Relaxed structures from a DFT study of C on Ga's site at the Ga core of the 30° Shockley partial in GaAs (F-43m)

They can include metastable forms and reference structures, such as a clean host or a free molecule. Learned potentials proposed many of the starting structures, and made any amorphous part.

The defect in the dipole's cell (As288CGa287, charge +1), relaxed in r2SCAN:
576
Lattice="21.4436 -19.6645 0.9696 20.3312 19.6645 -0.8532 0 0 16.0337" pbc="T T T"
As 12.494 9.404 -0.354
Ga 28.724 10.217 -0.289
As 17.192 6.14 -0.182
As 24.148 6.124 -0.153
Ga 19.514 6.943 -0.151
Ga 26.455 6.936 -0.207
As 19.487 9.397 -0.164
As 26.425 9.387 -0.211
Ga 14.828 10.204 -0.233
Ga 21.805 10.207 -0.159
As 14.863 12.669 -0.203
Ga 24.115 13.477 -0.152
As 21.91 2.853 -0.072
Ga 17.258 3.686 -0.117
Ga 24.213 3.673 -0.099
As 21.804 12.662 -0.123
Ga 17.196 13.478 -0.131
As 24.132 15.932 -0.077
Ga 22.024 0.401 0.047
As 17.273 15.932 -0.043
Ga 19.601 16.785 -0.018
As 12.97 -0.459 0.142
Ga 15.214 0.413 0.054
Ga 12.988 -2.922 0.288
Ga 26.884 -2.852 0.251
As 29.352 -6.877 0.417
Ga 10.731 -6.312 0.468
Ga 31.717 -6.023 0.539
As 10.757 -3.901 0.475
As 32.001 -3.48 0.499
As 8.392 -7.013 0.594
Ga 6.098 -2.903 0.718
C 34.051 -2.84 0.879
As 6.14 -0.428 0.858
Ga 3.904 0.445 0.965
As 41.233 -0.419 1.095
As 34.12 -0.701 1.178
Ga 38.952 0.429 1.153
As 4.221 2.887 1.203
Ga 6.583 3.687 1.267
As 6.637 6.146 1.371
Ga 34.489 3.729 1.496
As 34.526 6.169 1.527
As 32.222 2.888 1.638
Ga 8.981 6.928 1.56
Ga 11.328 10.23 1.629
As 11.427 2.808 1.685
As 13.688 6.131 1.725
Ga 29.911 6.984 1.665
As 29.894 9.424 1.691
As 9.583 -0.626 1.764
Ga 13.742 3.673 1.8
Ga 27.672 3.68 1.848
As 27.62 6.134 1.788
Ga 16.014 6.95 1.809
As 15.998 9.411 1.788
As 22.959 9.39 1.843
Ga 18.326 10.214 1.839
Ga 25.269 10.201 1.802
As 25.261 12.652 1.834
As 18.43 2.861 1.912
As 25.377 2.857 1.909
Ga 20.742 3.674 1.921
As 20.676 6.126 1.862
Ga 22.989 6.937 1.852
As 18.338 12.67 1.878
Ga 20.66 13.487 1.892
As 23.219 -0.419 2.05
As 30.005 -0.424 1.954
Ga 25.516 0.407 2.01
As 20.708 15.943 1.98
Ga 23.026 16.776 1.96
As 16.277 -0.416 2.115
Ga 11.766 0.393 2.076
Ga 18.574 0.411 2.071
As 18.74 -16.783 2.203
Ga 21.053 -15.95 2.171
As 21.111 -13.499 2.249
As 21.052 -3.685 2.193
Ga 16.411 -2.87 2.218
Ga 23.366 -2.87 2.195
Ga 16.498 -12.683 2.306
Ga 23.432 -12.678 2.261
As 16.503 -10.231 2.332
As 23.457 -10.223 2.29
Ga 18.812 -9.411 2.289
Ga 25.783 -9.408 2.335
As 18.793 -6.957 2.274
As 25.782 -6.951 2.309
Ga 21.105 -6.138 2.259
As 14.118 -3.708 2.307
As 28.132 -3.676 2.268
Ga 30.478 -2.805 2.342
Ga 14.157 -6.163 2.351
Ga 28.107 -6.128 2.384
Ga 9.556 -3.015 2.408
Ga 32.164 0.532 2.382
As 30.448 -10.257 2.491
Ga 11.878 -9.451 2.463
As 11.863 -7.007 2.494
As 32.79 -6.958 2.566
Ga 7.234 -6.205 2.614
As 35.034 -3.587 2.584
Ga 35.092 -6.106 2.689
As 7.248 -3.76 2.669
Ga 7.495 0.413 2.745
Ga 37.506 -2.856 2.861
As 2.834 -0.424 2.974
Ga 0.554 0.426 3.033
As 37.794 -0.428 3.125
Ga 35.483 0.275 3.197
As 7.796 2.827 3.26
As 35.606 2.793 3.427
Ga 10.17 3.586 3.611
Ga 31.098 3.787 3.649
As 10.164 6.074 3.597
Ga 33.38 6.971 3.552
As 31.06 6.213 3.656
Ga 12.493 6.929 3.705
As 12.493 9.407 3.66
Ga 28.738 10.216 3.715
As 14.925 2.855 3.848
As 28.839 2.852 3.833
As 17.186 6.133 3.829
Ga 26.462 6.948 3.797
As 19.486 9.398 3.846
As 26.43 9.398 3.796
Ga 14.809 10.264 3.756
As 14.816 12.752 3.769
As 21.914 2.856 3.935
Ga 17.25 3.677 3.898
Ga 24.215 3.673 3.909
As 24.156 6.126 3.854
Ga 19.509 6.942 3.86
Ga 21.805 10.212 3.851
As 21.812 12.669 3.886
Ga 17.163 13.504 3.87
Ga 24.128 13.486 3.857
As 24.176 15.945 3.932
As 17.168 15.959 3.934
Ga 22.059 0.405 4.044
Ga 28.9 0.378 3.988
Ga 19.524 16.782 3.973
As 19.765 -0.416 4.066
As 26.622 -0.427 4.058
Ga 15.057 0.409 4.089
As 22.187 -16.78 4.171
Ga 17.567 -15.986 4.22
Ga 24.516 -15.95 4.184
As 17.581 -3.693 4.218
As 24.561 -3.691 4.214
Ga 19.883 -2.868 4.187
Ga 26.889 -2.867 4.24
As 12.732 -0.438 4.199
As 17.634 -13.523 4.293
As 24.585 -13.496 4.269
Ga 19.946 -12.691 4.261
Ga 26.917 -12.685 4.335
As 19.966 -10.233 4.29
Ga 15.35 -9.422 4.347
Ga 22.284 -9.412 4.29
As 15.33 -6.972 4.339
As 22.272 -6.956 4.272
Ga 17.633 -6.146 4.279
Ga 24.594 -6.144 4.297
Ga 12.941 -2.888 4.301
As 13.051 -10.257 4.432
As 26.951 -10.223 4.355
As 29.296 -6.938 4.42
As 31.642 -3.598 4.442
Ga 29.284 -9.412 4.469
Ga 10.672 -6.149 4.486
Ga 31.622 -6.083 4.526
As 10.636 -3.668 4.5
As 8.384 -6.999 4.603
Ga 6.167 -2.904 4.723
Ga 33.992 -2.824 4.788
As 6.416 -0.44 4.816
Ga 4.092 0.417 4.936
Ga 32.263 0.615 4.87
As 41.146 -0.422 5.118
Ga 38.862 0.421 5.2
As 4.25 2.873 5.202
As 34.391 -0.444 5.27
Ga 6.598 3.675 5.262
As 6.646 6.137 5.368
Ga 34.514 3.72 5.459
As 34.539 6.167 5.53
As 32.23 2.947 5.617
Ga 8.986 6.927 5.563
Ga 11.323 10.252 5.635
As 11.385 2.786 5.716
As 13.675 6.118 5.739
Ga 29.911 6.979 5.688
As 29.895 9.42 5.702
Ga 13.723 3.652 5.818
Ga 27.669 3.681 5.821
As 27.617 6.134 5.792
Ga 16 6.96 5.809
As 15.98 9.429 5.779
Ga 18.314 10.221 5.841
Ga 25.266 10.197 5.812
As 18.435 2.864 5.92
As 25.375 2.853 5.916
Ga 20.746 3.675 5.928
As 20.677 6.128 5.871
Ga 22.99 6.937 5.858
As 22.955 9.39 5.852
As 25.252 12.647 5.85
As 18.325 12.679 5.872
Ga 20.65 13.493 5.892
Ga 23.012 16.782 5.944
As 30.239 -0.358 5.951
Ga 18.593 0.412 6.044
Ga 25.478 0.4 6.049
As 20.683 15.949 5.962
As 16.303 -0.421 6.062
As 23.191 -0.424 6.076
As 18.712 -16.786 6.214
Ga 21.031 -15.954 6.183
As 21.052 -3.687 6.203
Ga 16.415 -2.875 6.212
Ga 23.366 -2.873 6.199
As 21.101 -13.5 6.259
Ga 16.504 -12.675 6.311
Ga 23.422 -12.677 6.271
As 16.506 -10.225 6.344
As 23.451 -10.221 6.299
Ga 18.814 -9.408 6.3
Ga 25.776 -9.408 6.347
As 18.792 -6.955 6.287
As 25.776 -6.95 6.32
Ga 14.164 -6.167 6.344
Ga 21.104 -6.14 6.27
As 14.122 -3.713 6.285
As 28.074 -3.665 6.301
Ga 11.626 0.383 6.272
Ga 11.879 -9.455 6.435
As 11.868 -7.012 6.434
Ga 28.103 -6.126 6.396
Ga 30.387 -2.784 6.355
As 30.448 -10.261 6.498
As 32.787 -6.936 6.564
Ga 7.226 -6.218 6.632
Ga 9.521 -3.014 6.626
As 7.219 -3.777 6.717
Ga 35.12 -6.135 6.775
As 35.158 -3.679 6.834
Ga 37.509 -2.876 6.95
As 2.867 -0.417 6.909
Ga 7.351 0.432 6.947
Ga 0.579 0.423 6.986
As 37.713 -0.421 7.197
As 9.516 -0.619 7.254
Ga 35.428 0.447 7.331
As 7.758 2.852 7.29
As 35.602 2.9 7.47
Ga 10.148 3.603 7.634
As 10.153 6.083 7.61
Ga 33.378 6.98 7.555
Ga 31.085 3.717 7.656
As 31.075 6.168 7.664
Ga 12.485 6.936 7.713
As 12.491 9.411 7.665
Ga 28.727 10.212 7.719
As 28.811 2.885 7.834
As 17.184 6.156 7.834
Ga 26.457 6.935 7.806
As 26.426 9.385 7.803
Ga 14.821 10.231 7.787
As 14.843 12.694 7.816
Ga 28.994 0.445 7.913
As 14.947 2.856 7.855
As 21.913 2.852 7.945
Ga 17.255 3.698 7.9
Ga 24.217 3.67 7.916
As 24.151 6.122 7.862
Ga 19.509 6.952 7.865
As 19.476 9.408 7.853
Ga 21.796 10.214 7.858
As 21.79 12.67 7.894
Ga 17.177 13.494 7.886
Ga 24.104 13.479 7.865
As 24.113 15.934 7.941
As 26.699 -0.41 8.035
As 17.228 15.948 7.972
Ga 19.564 16.781 7.997
As 19.725 -0.415 8.084
Ga 15.215 0.415 8.072
Ga 22.026 0.399 8.064
As 22.19 -16.783 8.168
Ga 17.58 -15.956 8.241
Ga 24.521 -15.955 8.181
As 17.57 -3.686 8.229
As 24.543 -3.685 8.231
Ga 19.877 -2.866 8.196
As 12.97 -0.458 8.159
As 17.64 -13.501 8.305
As 24.587 -13.5 8.268
Ga 19.951 -12.681 8.273
Ga 26.921 -12.696 8.336
As 19.971 -10.226 8.3
Ga 22.287 -9.408 8.301
As 22.274 -6.953 8.282
Ga 17.624 -6.141 8.29
Ga 24.594 -6.14 8.307
Ga 12.989 -2.921 8.304
Ga 26.856 -2.856 8.261
As 13.034 -10.233 8.439
As 26.95 -10.232 8.362
Ga 15.341 -9.416 8.356
As 15.317 -6.964 8.35
As 29.292 -6.94 8.429
As 31.642 -3.589 8.43
Ga 29.281 -9.414 8.474
Ga 10.732 -6.313 8.484
Ga 31.616 -6.072 8.527
As 10.758 -3.902 8.492
As 8.394 -7.017 8.607
Ga 6.085 -2.904 8.736
Ga 33.992 -2.803 8.884
As 6.137 -0.429 8.875
Ga 3.9 0.442 8.98
As 41.228 -0.423 9.112
Ga 38.944 0.417 9.169
As 4.218 2.885 9.22
As 34.162 -0.362 9.277
Ga 6.58 3.686 9.285
As 6.636 6.145 9.389
Ga 34.49 3.75 9.512
As 34.532 6.188 9.546
Ga 8.98 6.929 9.578
Ga 11.323 10.255 9.642
As 11.427 2.81 9.702
As 32.191 2.996 9.676
As 13.687 6.136 9.743
Ga 29.911 6.992 9.676
As 29.895 9.429 9.703
As 9.582 -0.625 9.78
Ga 13.742 3.677 9.818
As 27.623 6.136 9.802
Ga 16.009 6.967 9.83
As 15.985 9.433 9.816
Ga 25.269 10.201 9.816
As 25.258 12.652 9.847
As 18.43 2.863 9.925
As 25.382 2.857 9.925
Ga 20.743 3.675 9.935
Ga 27.676 3.682 9.861
As 20.676 6.128 9.875
Ga 22.99 6.938 9.866
As 22.957 9.392 9.855
Ga 18.316 10.225 9.859
As 18.322 12.683 9.9
Ga 20.646 13.494 9.914
As 30.044 -0.402 9.969
Ga 25.52 0.406 10.027
As 20.674 15.949 10.007
Ga 23.002 16.776 9.981
As 16.278 -0.416 10.131
As 23.222 -0.418 10.068
Ga 11.765 0.394 10.093
Ga 18.574 0.412 10.086
As 18.732 -16.787 10.218
Ga 21.044 -15.955 10.189
As 21.054 -3.683 10.214
Ga 16.414 -2.87 10.234
Ga 23.368 -2.867 10.22
As 21.109 -13.501 10.266
Ga 16.503 -12.668 10.324
Ga 23.428 -12.682 10.278
As 16.507 -10.219 10.349
As 23.452 -10.226 10.308
Ga 18.816 -9.404 10.308
As 18.796 -6.952 10.292
As 25.77 -6.956 10.33
Ga 21.108 -6.136 10.279
As 14.12 -3.708 10.323
As 28.053 -3.679 10.311
Ga 30.362 -2.811 10.34
Ga 25.776 -9.413 10.354
Ga 14.159 -6.163 10.367
Ga 28.093 -6.135 10.404
Ga 9.553 -3.016 10.422
Ga 32.173 0.66 10.378
As 30.448 -10.258 10.507
Ga 11.883 -9.453 10.479
As 11.866 -7.008 10.509
As 32.79 -6.931 10.566
Ga 7.234 -6.209 10.627
As 7.245 -3.762 10.681
Ga 35.126 -6.135 10.787
Ga 7.494 0.413 10.762
As 35.171 -3.681 10.919
Ga 37.527 -2.886 10.963
As 2.832 -0.424 10.991
Ga 0.552 0.423 11.049
As 37.797 -0.436 11.151
Ga 35.522 0.377 11.225
As 7.796 2.828 11.277
As 35.62 2.857 11.466
Ga 10.17 3.587 11.628
As 10.164 6.076 11.615
Ga 33.387 6.976 11.577
Ga 31.082 3.856 11.686
As 31.053 6.265 11.687
Ga 12.492 6.935 11.722
As 12.492 9.415 11.674
Ga 28.739 10.215 11.731
As 17.187 6.132 11.842
Ga 26.464 6.948 11.812
As 26.431 9.399 11.81
Ga 14.81 10.26 11.818
As 14.926 2.854 11.864
As 21.915 2.857 11.95
As 28.842 2.87 11.854
Ga 17.251 3.675 11.911
Ga 24.217 3.674 11.923
As 24.158 6.127 11.868
Ga 19.51 6.942 11.874
As 19.486 9.398 11.859
Ga 21.806 10.211 11.865
As 14.815 12.747 11.868
As 21.812 12.669 11.899
Ga 17.162 13.502 11.911
Ga 24.128 13.486 11.871
As 24.175 15.945 11.943
Ga 28.913 0.395 11.988
As 17.163 15.956 12.034
Ga 19.52 16.782 12.034
As 19.766 -0.414 12.082
As 26.634 -0.415 12.079
Ga 15.057 0.408 12.105
Ga 22.06 0.406 12.061
As 22.183 -16.781 12.188
Ga 17.581 -15.958 12.239
Ga 24.513 -15.95 12.201
As 17.582 -3.69 12.237
Ga 19.884 -2.867 12.206
As 12.732 -0.439 12.215
As 17.644 -13.502 12.311
As 24.585 -13.495 12.287
Ga 19.955 -12.68 12.278
As 19.971 -10.223 12.309
Ga 22.288 -9.406 12.31
As 22.277 -6.951 12.293
Ga 17.635 -6.143 12.298
Ga 24.599 -6.139 12.322
As 24.557 -3.685 12.253
Ga 12.941 -2.889 12.315
Ga 26.881 -2.853 12.291
Ga 26.917 -12.683 12.352
As 26.952 -10.22 12.373
Ga 15.353 -9.415 12.367
As 15.331 -6.967 12.357
As 29.299 -6.93 12.436
As 31.665 -3.585 12.422
As 13.056 -10.252 12.454
Ga 29.285 -9.405 12.483
Ga 10.673 -6.15 12.501
Ga 31.624 -6.069 12.529
As 10.636 -3.669 12.514
As 8.384 -7.001 12.617
Ga 6.167 -2.906 12.735
As 6.416 -0.441 12.833
Ga 32.262 0.678 12.859
Ga 33.996 -2.81 12.955
Ga 4.093 0.418 12.953
As 41.156 -0.42 13.143
Ga 38.877 0.425 13.197
As 4.251 2.876 13.217
As 34.386 -0.412 13.253
Ga 6.599 3.679 13.278
As 6.649 6.143 13.385
Ga 34.521 3.727 13.507
As 32.228 2.99 13.635
As 34.546 6.172 13.562
Ga 8.988 6.932 13.58
As 11.385 2.784 13.732
Ga 29.906 6.993 13.725
As 29.892 9.431 13.729
Ga 11.329 10.253 13.653
Ga 13.723 3.649 13.834
Ga 27.667 3.688 13.841
As 13.676 6.114 13.753
As 27.616 6.14 13.813
Ga 16.007 6.938 13.83
As 15.996 9.401 13.807
Ga 25.269 10.196 13.828
As 18.436 2.861 13.933
As 25.373 2.859 13.935
Ga 20.747 3.673 13.943
As 20.679 6.126 13.884
Ga 22.992 6.936 13.872
As 22.958 9.388 13.865
Ga 18.325 10.208 13.862
As 25.255 12.646 13.864
As 18.342 12.665 13.893
Ga 20.663 13.486 13.913
As 30.26 -0.307 13.966
As 20.712 15.943 13.988
Ga 23.032 16.783 13.964
As 16.303 -0.422 14.078
As 23.192 -0.421 14.094
Ga 18.593 0.411 14.059
Ga 25.479 0.407 14.065
As 18.714 -16.783 14.231
Ga 21.034 -15.95 14.202
As 21.049 -3.685 14.226
Ga 16.413 -2.874 14.228
Ga 23.362 -2.869 14.229
As 21.106 -13.496 14.276
Ga 16.509 -12.67 14.332
Ga 23.427 -12.669 14.29
As 23.46 -10.213 14.318
Ga 18.816 -9.405 14.319
As 18.793 -6.953 14.306
As 25.799 -6.933 14.342
Ga 21.104 -6.137 14.29
As 14.12 -3.713 14.302
As 28.144 -3.638 14.345
Ga 30.479 -2.714 14.335
Ga 11.626 0.381 14.289
As 16.508 -10.221 14.363
Ga 25.789 -9.394 14.367
Ga 14.163 -6.166 14.362
Ga 28.132 -6.102 14.421
As 30.453 -10.252 14.513
Ga 11.879 -9.452 14.455
As 11.867 -7.01 14.452
As 32.784 -6.927 14.578
Ga 7.228 -6.219 14.648
Ga 9.522 -3.014 14.64
As 7.222 -3.778 14.729
Ga 35.085 -6.097 14.872
As 2.873 -0.415 14.928
Ga 0.588 0.429 15.004
Ga 7.352 0.432 14.963
Ga 37.489 -2.844 15.056
As 35.037 -3.558 15.178
As 37.737 -0.405 15.212
As 9.516 -0.619 15.271
Ga 35.419 0.346 15.331
As 7.759 2.853 15.305
As 35.582 2.826 15.511
Ga 10.148 3.602 15.65
As 10.154 6.082 15.626
Ga 33.374 6.982 15.577
Ga 31.094 3.703 15.687
As 31.076 6.159 15.694
Ga 12.488 6.928 15.728
Ga 28.986 0.453 15.924
As 14.947 2.853 15.871
As 28.811 2.891 15.855
As 19.723 -0.414 16.101
As 26.696 -0.408 16.051
As 22.199 -16.776 16.185
Ga 24.53 -15.946 16.197
As 17.565 -3.687 16.247
As 24.561 -3.681 16.25
Ga 19.87 -2.866 16.215
Ga 17.563 -15.988 16.261
As 17.632 -13.524 16.322
As 24.598 -13.488 16.285
Ga 19.945 -12.691 16.29
As 19.97 -10.232 16.317
Ga 22.287 -9.409 16.318
As 22.279 -6.953 16.299
Ga 17.621 -6.141 16.308
Ga 24.6 -6.136 16.324
Ga 26.934 -12.678 16.353
As 26.975 -10.206 16.379
Ga 15.339 -9.418 16.375
As 15.315 -6.965 16.368
As 13.031 -10.232 16.46
Ga 29.313 -9.375 16.491
